Relaxed structures from a DFT study of these cases:
- S in place of one Cu atom in the top plane of the Cu(111) surface
- S in place of one Cu atom 2.1 Å below the Cu(111) surface
- S in place of one Cu atom 4.1 Å below the Cu(111) surface

They can include metastable forms, forms that only their symmetry keeps from distorting, and reference structures, such as a clean host or a free molecule. Many lattices were held, and may come from another functional. Learned potentials proposed many of the starting structures, and made any amorphous part.

A slab (53 Cu and 1 S atoms), relaxed in rev-vdW-DF2 with the first 18 atoms held:
54
Lattice="7.6515 0 0 -3.8258 6.6264 0 0 0 23.9" pbc="T T F"
Cu 0 0 5.5
Cu 2.55 0 5.5
Cu 5.101 0 5.5
Cu -1.275 2.209 5.5
Cu 1.275 2.209 5.5
Cu 3.826 2.209 5.5
Cu -2.55 4.418 5.5
Cu 0 4.418 5.5
Cu 2.55 4.418 5.5
Cu 0 1.472 7.583
Cu 2.551 1.472 7.583
Cu 5.101 1.472 7.583
Cu -1.275 3.681 7.583
Cu 1.275 3.681 7.583
Cu 3.826 3.681 7.583
Cu -2.551 5.89 7.583
Cu 0 5.89 7.583
Cu 2.55 5.89 7.583
Cu 1.275 0.736 9.681
Cu 3.824 0.738 9.665
Cu 6.376 0.738 9.665
Cu 0 2.947 9.667
Cu 2.55 2.946 9.666
Cu 5.1 2.946 9.659
Cu -1.276 5.157 9.667
Cu 1.274 5.154 9.667
Cu 3.826 5.156 9.667
Cu 5.099 0.004 11.748
Cu 3.826 2.213 11.74
Cu 6.373 2.213 11.741
Cu -2.552 4.42 11.742
Cu -0.002 4.421 11.749
Cu 2.549 4.42 11.748
Cu 2.553 0.004 11.767
Cu 7.648 0.003 11.766
Cu 1.275 2.213 11.761
Cu -0.012 1.484 13.843
Cu 2.559 1.485 13.844
Cu 5.098 1.482 13.816
Cu -1.279 3.687 13.818
Cu 1.271 3.687 13.823
Cu 3.822 3.687 13.818
Cu -2.553 5.888 13.846
Cu 0 5.892 13.831
Cu 2.545 5.893 13.829
Cu 1.271 0.75 15.88
Cu 3.812 0.761 15.915
Cu 6.377 0.763 15.916
Cu -0.018 2.937 15.899
Cu 2.551 2.94 15.901
Cu 5.094 2.96 15.863
Cu -1.3 5.16 15.907
Cu 3.836 5.161 15.91
S 1.287 5.253 16.073

A slab (53 Cu and 1 S atoms), relaxed in rev-vdW-DF2 with the first 18 atoms held:
54
Lattice="7.6515 0 0 -3.8258 6.6264 0 0 0 23.9" pbc="T T F"
Cu 0 0 5.5
Cu 2.55 0 5.5
Cu 5.101 0 5.5
Cu -1.275 2.209 5.5
Cu 1.275 2.209 5.5
Cu 3.826 2.209 5.5
Cu -2.55 4.418 5.5
Cu 0 4.418 5.5
Cu 2.55 4.418 5.5
Cu 0 1.472 7.583
Cu 2.551 1.472 7.583
Cu 5.101 1.472 7.583
Cu -1.275 3.681 7.583
Cu 1.275 3.681 7.583
Cu 3.826 3.681 7.583
Cu -2.551 5.89 7.583
Cu 0 5.89 7.583
Cu 2.55 5.89 7.583
Cu 1.274 0.737 9.67
Cu 3.826 0.739 9.66
Cu 6.377 0.737 9.67
Cu 0 2.943 9.671
Cu 2.548 2.943 9.667
Cu 5.103 2.943 9.667
Cu -1.278 5.152 9.66
Cu 1.278 5.152 9.66
Cu 3.826 5.156 9.667
Cu 2.522 0.015 11.716
Cu 5.129 0.015 11.716
Cu 3.825 2.223 11.744
Cu 0 4.385 11.716
Cu 2.563 4.409 11.744
Cu 5.088 4.409 11.745
Cu 1.278 2.211 11.768
Cu 6.373 2.211 11.768
Cu 3.825 6.623 11.767
S -0.001 5.888 13.624
Cu 3.825 3.68 13.847
Cu 0 1.472 13.871
Cu 2.545 1.483 13.862
Cu 5.105 1.483 13.862
Cu -1.283 3.671 13.863
Cu 1.282 3.671 13.862
Cu -2.563 5.888 13.862
Cu 2.562 5.888 13.862
Cu 1.285 0.73 15.935
Cu 6.365 0.73 15.935
Cu 2.548 2.943 15.912
Cu 5.102 2.943 15.912
Cu -0.001 2.958 15.936
Cu 3.825 5.154 15.912
Cu 3.825 0.749 15.999
Cu -1.289 5.146 16.001
Cu 1.286 5.146 15.999

A slab (53 Cu and 1 S atoms), relaxed in rev-vdW-DF2 with the first 18 atoms held:
54
Lattice="7.6515 0 0 -3.8258 6.6264 0 0 0 23.9" pbc="T T F"
Cu 0 0 5.5
Cu 2.55 0 5.5
Cu 5.101 0 5.5
Cu -1.275 2.209 5.5
Cu 1.275 2.209 5.5
Cu 3.826 2.209 5.5
Cu -2.55 4.418 5.5
Cu 0 4.418 5.5
Cu 2.55 4.418 5.5
Cu 0 1.472 7.583
Cu 2.551 1.472 7.583
Cu 5.101 1.472 7.583
Cu -1.275 3.681 7.583
Cu 1.275 3.681 7.583
Cu 3.826 3.681 7.583
Cu -2.551 5.89 7.583
Cu 0 5.89 7.583
Cu 2.55 5.89 7.583
Cu 0 2.924 9.646
Cu -1.294 5.164 9.646
Cu 1.294 5.164 9.645
Cu 1.275 0.736 9.673
Cu 3.826 0.748 9.662
Cu 6.376 0.736 9.673
Cu 2.561 2.938 9.662
Cu 5.09 2.938 9.661
Cu 3.825 5.153 9.673
S -0.002 4.418 11.693
Cu 2.536 0.022 11.763
Cu 5.114 0.022 11.764
Cu 7.651 -0.001 11.768
Cu 1.287 2.186 11.763
Cu 3.826 2.209 11.761
Cu 6.364 2.187 11.763
Cu 2.577 4.418 11.764
Cu 5.076 4.418 11.764
Cu 0.001 1.464 13.863
Cu 2.548 1.471 13.854
Cu 5.105 1.471 13.854
Cu -1.291 3.672 13.865
Cu 1.292 3.672 13.866
Cu 3.826 3.685 13.854
Cu -2.557 5.895 13.863
Cu 0 5.908 13.866
Cu 2.558 5.894 13.863
Cu 1.277 0.737 15.924
Cu 3.826 0.738 15.917
Cu 6.376 0.737 15.924
Cu 0 2.946 15.897
Cu 2.553 2.944 15.917
Cu 5.1 2.944 15.917
Cu -1.274 5.153 15.897
Cu 1.275 5.153 15.897
Cu 3.826 5.152 15.924
